Relaxed structures: Au3Pd on amorphous ZrO2

The learned potential PET-MAD made the oxide and the electrode by melting and quenching. DFT then relaxed the atoms toward forces of 0.1 eV/Å.

A periodic stack of oxide and electrode (Au56O84Pd18Zr42), relaxed in r2SCAN:
200
Lattice="10.5 0 0 0 10.5 0 0 0 27.249" pbc="T T T"
Zr 2.06 2.857 0.009
Zr 2.038 8.478 0.159
Zr 9.753 0.71 0.33
O 0.532 9.674 0.297
O 3.369 4.395 0.552
Zr 9.885 5.892 0.615
Zr 7.494 3.259 0.664
O 3.407 1.522 0.844
O 5.919 9.945 0.933
O 3.756 6.897 1.02
O 1.036 6.919 1.088
O 0.852 4.299 1.243
O 6.416 7.378 1.166
O 0.843 1.742 1.513
O 3.166 9.451 1.52
O 5.955 4.732 1.685
O 8.662 9.791 1.731
O 6.207 2.139 1.823
O 8.698 4.625 1.757
O 8.72 1.852 1.906
Zr 2.409 5.61 1.995
O 9.125 7.093 2.147
Zr 4.83 8.368 2.1
Zr 7.116 0.39 2.522
Zr 2.448 0.711 2.509
Zr 7.358 6.17 2.706
Zr 10.292 2.963 2.965
Zr 5.435 3.439 3.26
O 0.833 9.609 3.305
O 3.553 4.585 3.371
Zr 9.491 8.709 3.359
O 3.914 2.014 3.527
O 5.524 6.974 3.54
O 2.829 7.123 3.478
O 5.736 9.592 3.551
O 0.571 4.634 3.902
O 1.423 2.022 3.998
O 3.26 10.131 4.019
O 7.095 4.554 4.05
O 8.267 10.132 4.239
O 6.363 1.661 4.264
O 7.904 7.514 4.275
O 9.447 2.13 4.647
Zr 2.006 8.667 4.81
O 0.28 7.452 4.921
Zr 4.641 0.659 5.035
Zr 4.133 6.18 4.955
Zr 2.798 3.406 5.099
Zr 6.296 8.331 5.197
O 4.877 4.114 5.329
O 4.06 8.177 5.554
Zr 7.868 1.112 5.735
Zr 0.314 5.545 5.7
O 2.466 5.448 5.789
Zr 0.595 1.381 5.944
O 3.38 1.76 6.093
Zr 7.026 4.657 6.113
O 5.988 6.486 6.109
O 1.447 10.088 6.074
O 6.216 10.22 6.092
O 8.929 5.179 6.184
O 1.102 3.341 6.361
O 7.153 2.73 6.668
O 9.458 0.679 6.834
Pd 1.442 3.28 8.624
Pd 0.955 6.01 8.637
Au 3.621 5.305 8.733
Au 2.912 8.123 8.721
Au 0.176 8.689 8.744
Au 2.269 0.464 8.755
Pd 6.971 1.881 8.766
Au 4.228 2.581 8.782
Au 5.72 7.477 8.795
Au 7.827 9.511 8.809
Au 5.029 10.244 8.763
Pd 9.975 0.974 8.852
Au 8.99 3.76 9.112
Au 6.264 4.545 9.069
Au 9.849 5.618 10.906
Au 0.119 2.651 11.018
Au 2.122 4.737 11.011
Au 7.122 6.263 10.994
Au 8.336 0.845 11.054
Au 5.59 1.445 11.068
Pd 2.841 1.972 11.098
Au 4.181 6.826 11.087
Pd 1.433 7.563 11.069
Au 9.125 8.372 11.074
Au 6.315 9.068 11.124
Pd 3.52 9.694 11.082
Au 0.764 10.379 11.084
Au 9.336 3.957 13.29
Au 6.529 4.641 13.26
Pd 8.674 6.713 13.334
Au 2.403 0.43 13.429
Au 10.063 1.165 13.386
Au 7.268 1.932 13.381
Au 4.492 2.605 13.351
Au 1.71 3.221 13.375
Pd 3.748 5.314 13.37
Au 0.966 6.005 13.365
Au 5.877 7.418 13.365
Au 3.079 8.119 13.386
Au 0.266 8.804 13.38
Pd 7.979 9.6 13.366
Au 5.166 10.256 13.412
Au 7.527 7.957 15.643
Au 6.805 0.275 15.69
Pd 4.029 0.922 15.74
Pd 8.95 2.351 15.715
Pd 6.131 3.046 15.701
Au 3.34 3.704 15.723
Au 0.537 4.389 15.73
Au 8.206 5.11 15.65
Au 5.386 5.824 15.666
Au 2.621 6.561 15.732
Au 10.298 7.237 15.703
Pd 4.73 8.625 15.72
Au 9.647 10.091 15.663
Au 2.011 9.392 15.844
Au 1.29 1.619 15.865
Pd 8.075 9.546 17.878
Au 5.902 7.327 18.023
Au 10.181 1.153 18.139
Au 7.34 1.828 18.084
Au 4.556 2.497 18.058
Pd 1.766 3.272 18.124
Au 9.477 3.887 18.133
Au 6.626 4.571 18.084
Au 3.798 5.262 18.136
Au 8.78 6.615 18.096
Au 3.156 8.076 18.14
Au 0.345 8.825 18.133
Au 5.291 10.172 18.062
Pd 2.567 0.448 18.212
Au 1.02 5.995 18.185
Pd 7.528 8.132 19.964
Au 9.397 10.085 20.207
O 2.918 0.524 20.384
O 3.154 7.74 20.648
O 1.969 4.121 20.843
O 7.062 1.582 20.884
O 10.424 2.51 21.176
O 4.918 5.286 21.158
O 8.511 4.363 21.257
Zr 0.049 4.742 21.286
Zr 3.065 5.858 21.342
Zr 1.921 1.946 21.359
O 5.329 10.049 21.406
O 0.771 6.602 21.489
Zr 3.388 9.416 21.678
O 7.523 7.086 21.783
Zr 8.502 2.372 21.883
Zr 6.733 5.27 21.913
O 3.779 2.537 22.149
O 1.407 10.217 22.225
Zr 5.545 1.409 22.303
O 8.985 9.318 22.433
Zr 0.34 8.432 22.536
Zr 6.699 8.825 22.48
O 6.694 3.246 22.743
O 4.923 8.009 22.996
O 0.216 4.485 23.247
O 6.969 0.262 23.323
O 2.895 5.228 23.302
O 2.221 7.919 23.398
O 1.624 2.131 23.469
O 3.626 10.281 23.581
O 9.24 1.705 23.75
O 6.679 5.653 23.874
O 10.111 7.049 23.918
Zr 3.347 3.288 24.101
O 5.125 2.088 24.299
Zr 8.725 10.259 24.33
O 0.162 9.638 24.445
Zr 1.794 0.323 24.474
O 8.486 4.148 24.542
Zr 1.363 6.015 24.48
O 7.599 8.356 24.539
Zr 3.99 8.359 24.748
Zr 6.489 3.65 24.827
Zr 10.221 3.19 24.926
Zr 8.459 6.295 24.876
O 1.729 4.003 25.43
O 4.638 4.457 25.364
O 5.473 9.785 25.598
O 3.12 1.875 25.658
O 2.491 7.085 25.82
O 10.236 5.417 25.886
O 2.854 9.711 25.944
O 0.63 1.499 26.008
O 5.339 7.311 26.014
O 8.325 10.298 26.336
Zr 4.804 0.951 26.42
O 6.36 2.235 26.468
O 6.963 4.842 26.565
O 8.489 7.147 26.716
Zr 6.929 8.638 26.697
O 9.116 2.71 26.755
Zr 5.026 5.574 27.092

A periodic stack of oxide and electrode (Au56O84Pd18Zr42), relaxed in r2SCAN:
200
Lattice="10.5 0 0 0 10.5 0 0 0 27.4762" pbc="T T T"
Zr 6.576 8.537 0.154
Zr 3.987 0.082 0.43
Zr 7.874 1.887 0.436
Zr 3.634 3.468 0.636
O 0.193 5.383 0.728
O 7.046 0.042 0.89
O 7.264 3.849 1.006
O 1.762 2.743 1.232
O 5.856 6.74 1.187
Zr 9.755 6.994 1.179
O 9.65 2.837 1.385
O 4.834 9.012 1.369
O 2.174 10.351 1.373
O 8.04 8.338 1.705
O 4.574 1.694 1.752
O 2.316 7.606 1.787
O 10.261 0.204 1.911
O 4.009 4.915 1.998
Zr 4.172 7.288 2.369
O 8.631 5.772 2.54
O 7.696 1.727 2.619
Zr 8.344 10.09 2.563
Zr 0.746 2.009 2.773
Zr 8.196 3.776 2.892
Zr 1.528 9.035 2.995
O 10.265 7.838 3.101
Zr 5.662 1.388 3.551
O 3.493 8.839 3.705
O 6.597 10.107 3.732
O 6.085 3.494 3.805
O 2.49 3.016 3.901
O 10.023 3.239 3.891
O 1.308 0.449 4.016
Zr 3.97 4.531 3.983
O 5.201 6.367 4.14
O 2.626 6.012 4.178
Zr 8.919 6.733 4.308
O 9.155 10.15 4.483
O 4.114 0.933 4.822
O 8.167 4.709 4.832
O 7.587 7.846 5.289
O 1.367 8.638 5.303
O 6.723 1.533 5.505
O 10.315 6.057 5.537
Zr 3.531 9.528 5.603
Zr 7.398 10.123 5.716
Zr 2.691 2.298 5.797
O 4.392 3.579 5.8
Zr 6.65 3.607 5.946
Zr 10.083 3.879 5.882
Zr 1.836 6.451 5.904
Zr 5.696 7.121 5.93
Zr 0.283 10.466 5.865
O 0.529 2.037 6.028
O 5.523 9.236 6.146
O 1.667 4.38 6.213
O 3.658 7.444 6.265
O 2.32 0.342 6.558
O 6.364 5.47 6.811
O 8.441 3.231 6.879
O 9.026 10.395 6.909
Au 1.619 7.018 8.838
Pd 8.762 0.012 8.945
Au 5.982 0.806 8.921
Au 3.224 1.559 8.906
Pd 8.076 2.899 8.926
Pd 5.197 3.582 8.916
Au 2.408 4.26 8.876
Pd 7.187 5.72 8.892
Au 9.364 7.692 8.875
Au 6.61 8.503 8.939
Au 0.329 2.177 9.003
Au 10.061 4.964 8.968
Au 4.391 6.39 9.024
Au 3.788 9.231 9.001
Au 0.971 9.793 8.967
Pd 9.154 1.674 11.239
Au 6.494 2.427 11.204
Pd 4.307 0.297 11.274
Au 1.525 0.988 11.29
Au 3.628 3.064 11.308
Pd 0.792 3.778 11.288
Pd 8.453 4.474 11.256
Au 5.704 5.176 11.263
Au 7.786 7.228 11.269
Au 9.799 9.403 11.309
Pd 7.112 10.109 11.251
Au 2.821 5.846 11.366
Au 0.06 6.601 11.368
Au 5.019 8.043 11.368
Au 2.212 8.647 11.354
Au 5.854 0.813 13.496
Au 0.228 2.152 13.549
Au 8.661 0.158 13.61
Pd 3.067 1.487 13.622
Pd 7.989 2.905 13.612
Au 5.188 3.584 13.642
Au 10.103 4.958 13.571
Au 7.323 5.642 13.61
Au 6.695 8.503 13.645
Au 0.986 9.787 13.585
Au 2.354 4.194 13.677
Au 4.445 6.407 13.68
Pd 1.649 7.016 13.702
Pd 9.359 7.804 13.676
Au 3.804 9.222 13.717
Au 8.986 1.773 16.006
Au 6.863 3.945 15.987
Pd 8.303 9.472 16.037
Au 3.39 0.304 16.064
Au 6.219 1.111 16.14
Au 1.226 2.504 16.099
Au 3.993 3.136 16.116
Au 7.714 6.764 16.068
Au 0.018 7.345 16.08
Pd 2.756 8.022 16.061
Au 5.523 8.778 16.084
Pd 9.638 4.538 16.164
Au 1.919 5.237 16.217
Au 0.563 10.176 16.164
Au 4.686 5.886 16.354
Pd 0.02 1.231 18.426
Au 2.812 1.971 18.403
Au 8.429 3.352 18.426
Au 1.633 6.923 18.402
Au 5.014 0.017 18.515
Au 7.815 0.567 18.494
Au 5.626 2.807 18.463
Pd 0.667 3.961 18.47
Au 6.506 5.546 18.461
Au 9.292 6.169 18.477
Au 4.432 7.725 18.462
Au 7.168 8.315 18.503
Au 9.886 8.992 18.468
Au 2.194 9.71 18.452
O 0.913 3.696 20.601
O 2.116 6.659 20.595
O 5.069 3.839 20.998
O 3.64 9.62 20.984
O 9.533 6.642 21.085
O 8.28 2.403 21.207
O 7.476 8.853 21.237
Zr 0.602 5.524 21.371
Zr 7.74 0.259 21.485
O 9.954 0.325 21.464
O 5.931 1.129 21.701
Zr 10.216 2.453 21.681
Zr 3.335 7.782 21.716
O 2.973 2.199 22.043
Zr 6.733 3.571 21.998
Zr 4.076 0.557 22.297
Zr 3.591 4.098 22.377
O 4.465 6.292 22.433
Zr 8.194 7.332 22.382
O 9.839 4.209 22.636
O 7.262 5.432 22.601
O 1.923 5.312 22.943
O 1.803 8.385 22.906
Zr 0.376 10.007 23.086
O 9.527 8.569 23.325
O 5.273 4.003 23.534
O 4.366 9.149 23.536
O 7.731 0.171 23.594
O 10.361 1.643 23.607
O 2.272 0.183 23.743
O 6.597 7.911 23.674
O 7.589 2.821 23.874
Zr 5.66 6.253 24.236
O 4.813 1.185 24.25
O 8.897 6.473 24.332
O 3.005 3.539 24.448
Zr 8.839 4.476 24.465
Zr 6.134 9.74 24.623
Zr 2.735 8.624 24.82
O 3.646 6.766 24.915
Zr 8.877 1.222 25.041
Zr 2.604 1.675 25.087
Zr 2.019 5.439 25.071
O 10.391 10.008 25.143
Zr 5.681 2.863 25.236
O 6.918 4.822 25.318
O 1.14 7.373 25.285
O 0.195 4.684 25.373
Zr 9.499 8.031 25.474
O 7.749 9.122 25.865
O 6.915 1.515 26.062
O 5.913 7.06 26.136
O 9.004 3.089 26.154
O 1.057 1.802 26.31
O 2.513 10.024 26.332
O 5.16 9.682 26.377
O 3.949 1.855 26.648
O 5.11 4.116 26.821
O 2.349 4.428 26.847
O 9.26 0.728 27.013
O 8.397 6.71 27.103
Zr 0.334 3.658 27.267
Zr 6.662 5.474 27.321
Zr 0.609 10.425 27.341
O 10.399 8.528 27.403

A periodic stack of oxide and electrode (Au56O84Pd18Zr42), relaxed in r2SCAN:
200
Lattice="10.5 0 0 0 10.5 0 0 0 27.4175" pbc="T T T"
Zr 8.451 8.81 0.034
O 4.215 2.593 0.068
Zr 1.967 4.998 0.06
Zr 3.916 7.973 0.144
O 4.91 9.682 0.06
Zr 8.14 1.97 0.24
O 0.866 0.332 0.463
Zr 2.325 1.735 0.715
O 6.264 1.159 0.823
O 5.057 6.178 0.789
O 8.736 0.138 0.926
O 6.894 3.792 1.073
O 2.567 6.69 1.188
O 6.897 8.497 1.327
O 8.264 6.149 1.379
O 2.133 3.581 1.565
O 0.372 5.534 1.563
Zr 5.253 2.914 1.803
O 9.677 8.492 1.824
O 3.769 0.749 1.921
Zr 9.238 4.455 2.074
Zr 5.669 10.079 2.145
Zr 10.279 0.074 2.251
O 9.048 2.24 2.266
O 4.314 8.444 2.294
Zr 0.891 7.244 2.541
O 1.371 1.435 2.81
O 4.162 4.287 2.924
Zr 4.354 6.389 2.924
Zr 7.923 7.63 2.927
O 1.38 9.274 2.893
O 6.411 6.279 3.207
O 5.871 1.703 3.253
O 7.219 9.61 3.456
Zr 2.803 0.087 3.633
Zr 2.085 3.444 3.679
O 0.048 3.773 3.654
O 2.389 6.61 3.801
O 9.794 6.814 3.832
O 7.986 4.2 3.954
O 9.657 0.269 4.272
O 3.321 2.016 4.416
Zr 9.019 2.43 4.376
O 4.635 10.105 4.491
O 4.687 6.303 4.986
O 7.664 7.645 5.012
Zr 6.725 5.487 5.133
Zr 5.314 2.094 5.211
O 7.409 1.4 5.418
Zr 7.57 9.83 5.428
O 2.261 4.401 5.454
O 2.124 10.221 5.616
O 10.464 2.114 5.812
O 5.758 3.893 5.772
Zr 2.74 6.318 5.839
Zr 9.515 7.104 5.917
Zr 0.291 0.191 6.126
O 0.969 7.206 6.08
O 9.334 9.19 6.348
O 8.29 5.649 6.531
Zr 4.276 9.702 6.47
O 6.203 9.378 6.738
O 4.629 1.171 6.847
Pd 0.818 3.776 6.949
O 3.618 7.855 6.939
Pd 9.064 5.917 8.769
Au 10.473 0.528 8.89
Au 7.668 1.171 8.922
Au 9.651 3.217 8.908
Au 4.123 4.697 8.93
Au 1.383 5.465 8.889
Pd 8.523 8.983 8.895
Au 4.819 1.913 8.96
Au 2.062 2.571 9.005
Au 6.879 3.92 8.95
Au 0.677 8.248 8.959
Au 3.438 7.532 9.07
Au 2.705 10.329 9.079
Au 6.704 8.374 10.935
Au 7.396 5.597 11.12
Au 9.509 7.647 11.143
Au 5.999 0.675 11.169
Pd 5.305 3.516 11.247
Au 10.215 4.91 11.198
Au 4.676 6.315 11.238
Au 8.836 10.47 11.239
Pd 3.237 1.424 11.346
Pd 8.131 2.769 11.261
Au 2.514 4.241 11.321
Pd 1.845 7.026 11.297
Au 3.966 9.137 11.289
Pd 1.129 9.821 11.347
Au 0.473 2.102 11.358
Au 6.443 2.335 13.498
Au 8.598 4.392 13.522
Au 7.864 7.166 13.514
Au 7.119 9.947 13.511
Au 4.393 0.223 13.636
Au 9.308 1.6 13.564
Au 3.647 3.071 13.605
Pd 0.891 3.773 13.623
Pd 5.811 5.128 13.551
Au 3.039 5.877 13.618
Au 0.244 6.537 13.555
Au 2.335 8.687 13.645
Au 10.042 9.308 13.559
Pd 1.617 0.975 13.661
Au 5.157 7.923 13.658
Au 7.519 1.019 15.78
Pd 4.824 1.911 15.802
Au 6.986 3.912 15.845
Au 8.348 8.743 15.779
Au 10.459 0.381 15.891
Pd 2.109 2.626 15.947
Au 9.854 3.174 15.892
Au 4.299 4.763 15.943
Au 9.201 5.978 15.892
Pd 6.401 6.679 15.928
Pd 0.768 8.138 15.905
Au 1.501 5.397 15.966
Au 3.64 7.622 15.98
Au 2.819 10.368 15.979
Pd 5.771 0.238 17.843
Pd 3.385 1.494 18.182
Au 8.5 1.911 18.158
Au 5.733 2.894 18.246
Au 0.739 1.727 18.288
Au 3.049 4.096 18.336
Au 8.139 7.105 18.283
Au 5.669 8.159 18.319
Au 8.367 9.736 18.255
Au 0.332 4.325 18.381
Au 8.133 4.506 18.365
Pd 5.557 5.536 18.408
Au 0.346 6.963 18.43
Au 0.623 9.585 18.355
Au 3.042 6.774 18.547
Au 3.324 9.421 18.602
Zr 6.454 0.633 20.355
O 7.739 2.174 20.529
O 5.465 5.79 20.63
O 8.092 9.979 20.551
O 2.954 4.025 20.958
O 5.078 1.899 21.324
Zr 4.845 3.985 21.329
O 1.421 6.298 21.469
O 7.762 7.429 21.509
O 0.512 9.409 21.51
O 0.373 2.38 21.608
Zr 5.665 7.597 21.555
O 5.552 9.715 21.624
O 9.574 4.612 21.813
Zr 1.188 4.365 21.909
Zr 8.814 2.653 22.085
Zr 9.057 9.104 22.056
Zr 1.85 8.003 22.442
O 7.058 4.188 22.496
O 3.885 7.357 22.54
O 2.884 9.957 22.454
Zr 1.141 0.687 22.625
Zr 8.319 5.894 22.779
Zr 4.49 0.626 22.925
O 9.439 0.644 22.867
O 2.831 1.947 22.931
O 9.907 7.341 22.988
O 6.842 1.478 23.236
O 4.557 4.407 23.318
O 6.245 6.94 23.493
O 7.919 9.256 23.772
O 1.146 3.956 23.934
O 0.943 9.117 24.111
O 8.668 2.981 24.167
O 2.006 6.751 24.163
Zr 6.332 3.356 24.287
Zr 3.978 6.127 24.335
Zr 8.183 0.753 24.595
O 1.074 1.244 24.574
O 9.171 5.562 24.625
O 5.128 10.076 24.639
O 4.637 2.144 24.662
Zr 2.627 2.737 24.863
Zr 0.126 7.121 24.937
Zr 6.395 8.464 24.947
Zr 10.059 3.754 25.526
O 6.354 4.793 25.637
O 4.729 7.383 25.716
O 3.201 4.827 25.773
O 6.876 2.033 25.894
Zr 1.205 10.093 25.92
O 9.418 1.513 26.101
O 7.351 9.994 26.133
O 2.928 0.871 26.239
O 10.085 8.619 26.245
O 0.517 5.602 26.275
O 7.464 7.34 26.318
Zr 5.126 0.905 26.407
O 1.361 3.077 26.577
O 2.327 8.592 26.578
O 9.179 3.824 27.404
Zr 6.769 5.662 27.395

A periodic stack of oxide and electrode (Au56O84Pd18Zr42), relaxed in r2SCAN:
200
Lattice="10.5 0 0 0 10.5 0 0 0 27.4961" pbc="T T T"
O 4.857 2.504 0.027
Zr 7.427 5.654 0.219
Zr 9.259 8.962 0.245
Zr 3.971 7.364 0.414
O 5.206 9.012 0.493
O 2.923 0.417 0.582
Zr 10.245 3.961 0.578
O 8.856 2.302 0.689
O 1.495 2.639 0.876
Zr 6.789 2.271 1.008
O 5.557 6.243 1.013
O 7.773 7.653 1.033
O 2.21 8.184 1.006
O 1.216 5.142 1.142
O 0.32 10.418 1.11
O 10.237 7.809 1.622
O 5.669 0.75 1.658
O 6.704 4.203 1.653
O 8.889 5.264 1.784
O 8.28 10.09 1.774
O 3.621 3.954 1.938
Zr 6.383 9.389 2.179
Zr 2.201 9.848 2.173
Zr 1.378 6.663 2.366
Zr 9.665 1.118 2.48
O 3.575 6.795 2.566
O 10.195 3.159 2.724
Zr 4.996 5.157 2.731
O 7.74 1.968 3.002
Zr 8.704 7.18 2.956
Zr 1.99 3.076 3.076
O 4.027 9.629 3.138
O 1.3 0.922 3.3
Zr 8.191 3.961 3.339
O 6.625 7.833 3.462
O 10.478 6.483 3.768
O 1.704 8.45 3.785
O 1.988 4.912 3.878
O 6.042 3.877 3.953
O 3.625 2.3 4.056
O 6.512 10.397 4.106
O 8.02 5.713 4.312
O 9.53 0.78 4.476
Zr 3.657 7.617 4.595
O 8.959 8.403 4.57
Zr 4.446 0.545 4.683
O 4.584 5.792 4.711
Zr 7.632 1.329 5.172
O 1.093 2.876 5.239
O 8.4 3.308 5.319
Zr 0.965 0.815 5.432
Zr 0.318 7.811 5.408
Zr 7.001 8.637 5.463
O 4.921 8.796 5.598
O 2.825 0.223 5.717
Zr 4.973 3.803 5.694
O 5.663 1.811 5.806
O 2.193 6.881 5.808
Zr 1.523 4.785 5.866
Zr 8.22 5.254 6.315
O 10.248 5.868 6.287
O 0.385 9.579 6.258
O 7.657 10.285 6.461
O 7.43 7.061 6.581
O 3.224 4.139 6.69
O 6.402 4.449 6.842
Au 0.605 2.968 8.691
Au 7.602 10.033 8.755
Au 10.435 0.177 8.949
Au 2.712 0.898 8.946
Pd 3.369 3.699 8.869
Pd 6.234 4.343 8.937
Au 4.756 9.22 8.919
Au 5.429 1.592 8.978
Au 8.348 2.328 8.977
Au 1.405 5.739 9.039
Au 6.895 7.196 9.016
Au 9.075 5.096 9.097
Au 4.118 6.468 9.1
Au 9.709 7.832 9.056
Au 1.984 8.555 9.241
Pd 3.925 2.567 11.283
Au 6.738 1.906 11.404
Au 1.173 3.294 11.422
Pd 3.208 5.281 11.424
Pd 8.169 6.715 11.437
Au 5.384 7.48 11.399
Au 7.428 9.52 11.383
Au 4.566 10.312 11.403
Au 1.754 0.432 11.477
Au 9.477 1.144 11.471
Au 5.996 4.67 11.479
Au 10.222 8.846 11.522
Au 8.833 3.914 11.573
Au 0.405 6.05 11.561
Au 4.101 8.587 13.643
Au 6.286 0.219 13.727
Au 2.805 3.68 13.697
Au 2.069 6.538 13.734
Pd 6.973 7.943 13.697
Au 3.438 0.901 13.758
Au 0.545 1.585 13.827
Pd 8.329 2.33 13.815
Au 5.578 2.995 13.765
Pd 10.476 4.356 13.806
Au 7.695 5.189 13.812
Au 4.863 5.874 13.755
Pd 9.755 7.189 13.787
Au 1.287 9.263 13.766
Pd 9.033 10.004 13.786
Au 1.616 4.846 16.006
Au 8.611 8.355 16.042
Au 5.777 9.109 15.994
Au 7.861 0.688 16.067
Au 2.212 2.009 16.112
Pd 9.974 2.735 16.134
Au 4.427 4.184 16.074
Au 9.36 5.577 16.111
Au 6.475 6.358 16.116
Pd 3.704 6.959 16.105
Pd 0.897 7.646 16.056
Au 2.928 9.631 16.085
Au 4.992 1.395 16.165
Au 7.24 3.509 16.156
Au 0.136 10.429 16.25
Au 10.123 7.167 18.445
Au 2.374 7.814 18.449
Pd 8.684 1.3 18.519
Au 3.646 2.922 18.521
Au 9.26 3.993 18.459
Au 4.597 5.623 18.451
Au 5.171 8.363 18.502
Pd 3.056 0.213 18.596
Au 5.911 0.58 18.608
Au 0.898 2.09 18.63
Pd 7.478 6.226 18.557
Pd 6.457 3.292 18.695
Au 1.493 4.965 18.696
Au 7.972 9.101 18.651
Pd 0.313 9.876 18.822
O 8.458 5.507 20.518
O 4.688 8.995 20.843
O 6.349 3.164 20.902
O 0.361 9.731 20.937
Zr 6.502 5.23 21.027
O 2.377 7.301 21.06
Zr 3.766 0.374 21.17
O 0.803 4.49 21.233
O 4.367 5.35 21.285
Zr 2.746 4.115 21.434
O 3.258 2.264 21.48
O 6.287 7.221 21.498
O 8.088 0.162 21.656
O 9.078 2.64 21.797
Zr 6.561 9.249 21.858
Zr 9.506 4.718 22.033
Zr 4.184 7.305 22
O 5.583 0.622 22.069
Zr 10.087 0.719 22.138
Zr 0.977 8.166 22.147
Zr 7.181 2.031 22.305
O 2.665 9.906 22.543
O 7.349 4.803 22.841
O 10.202 6.703 22.965
O 0.876 1.897 23.152
O 2.604 4.428 23.427
O 5.024 8.728 23.353
O 0.04 9.57 23.406
O 7.532 8.676 23.633
O 2.509 7.518 23.676
O 5.03 6.159 23.812
O 8.74 0.976 24.037
O 9.813 4.306 24.09
O 6.852 2.654 24.251
Zr 1.143 3.304 24.451
Zr 3.206 9.364 24.451
Zr 6.284 4.605 24.706
Zr 9.049 9.549 24.733
Zr 3.335 5.876 24.953
Zr 10.148 6.149 25.073
Zr 6.116 8.214 25.109
O 4.883 10.117 25.414
O 4.483 4.234 25.484
O 1.347 5.328 25.461
O 1.912 10.227 25.642
Zr 8.306 2.068 25.769
O 6.845 6.357 25.795
O 4.046 7.738 25.805
O 2.38 2.467 25.905
O 10.011 8.041 25.893
O 10.364 2.733 26.169
O 7.594 9.023 26.203
O 9.615 0.213 26.397
O 7.281 3.841 26.519
O 6.884 1.106 26.789
O 9.367 5.406 26.798
Zr 1.088 1.016 26.904
O 3.283 5.671 27.077
Zr 4.794 0.453 27.223
Zr 3.272 3.647 27.363
